Relaxed structures: Y3Si5 on Si(111), with segregated Mo

The contact is strained to fit the semiconductor's face, in one or more orientations, and the learned potential PET-MAD chose the terminations. DFT then relaxed each cell, with the semiconductor's middle held.

A periodic cell with two interfaces (Mo2Si61Y12), relaxed in r2SCAN:
75
Lattice="0 6.6622 0 -5.7697 -3.3311 0 -0.0543 0.0158 39.806" pbc="T T T"
Si -3.846 0 1.178
Si -5.77 3.331 1.178
Si -1.923 3.331 1.178
Si -5.77 1.11 1.963
Si -1.923 1.11 1.963
Si -3.846 4.442 1.963
Si -5.77 1.11 4.318
Si -1.923 1.11 4.318
Si -3.846 4.442 4.318
Si -5.77 -1.11 5.104
Si -3.846 2.221 5.104
Si -1.923 5.552 5.104
Si -5.775 -1.11 7.463
Si -3.85 2.219 7.462
Si -1.927 5.551 7.463
Si -3.846 -0.006 8.241
Si -5.768 3.328 8.237
Si -1.925 3.329 8.243
Si -3.853 -0.017 10.584
Si -5.767 3.333 10.58
Si -1.94 3.339 10.586
Si -5.772 1.109 11.464
Si -1.916 1.105 11.459
Si -3.86 4.434 11.521
Y -0.029 0.003 13.643
Y -3.873 0.096 13.613
Y -1.871 3.265 13.614
Si -5.473 -1.176 15.682
Si -1.978 0.839 15.714
Si -3.787 2.521 15.678
Si -0.266 4.522 15.707
Mo -2.857 5.018 15.733
Y -3.898 0.14 17.828
Y -1.83 3.22 17.838
Y -0.059 6.633 17.812
Si -5.507 -1.269 19.924
Si -1.921 1.112 19.911
Si -3.858 2.537 19.901
Si -0.042 4.433 19.9
Si -2.234 5.371 19.863
Y -3.827 0.141 21.975
Y -1.865 3.286 21.991
Y -0.124 6.56 21.98
Mo -4.826 -1.666 24.076
Si -2.204 -1.211 24.059
Si -5.734 0.845 24.139
Si -1.686 1.194 24.141
Si -3.91 2.499 24.061
Y -1.962 3.343 26.127
Y -3.825 0.072 26.196
Y -0.058 6.591 26.193
Si -3.878 2.243 28.341
Si -0.051 2.241 28.291
Si -1.968 5.553 28.34
Si -5.804 -3.308 29.224
Si -3.892 0.003 29.225
Si -1.956 3.339 29.227
Si -3.904 0.018 31.568
Si -0.056 0.021 31.567
Si -1.976 3.349 31.57
Si -3.896 -2.206 32.345
Si -1.975 1.126 32.345
Si -0.051 4.459 32.345
Si -3.901 -2.205 34.702
Si -1.978 1.126 34.702
Si -0.054 4.457 34.702
Si -1.978 -1.095 35.488
Si -3.901 2.236 35.488
Si -0.054 2.236 35.488
Si -1.978 -1.095 37.843
Si -3.901 2.236 37.843
Si -0.054 2.236 37.843
Si -3.901 0.016 38.628
Si -0.054 0.016 38.628
Si -1.978 3.347 38.628
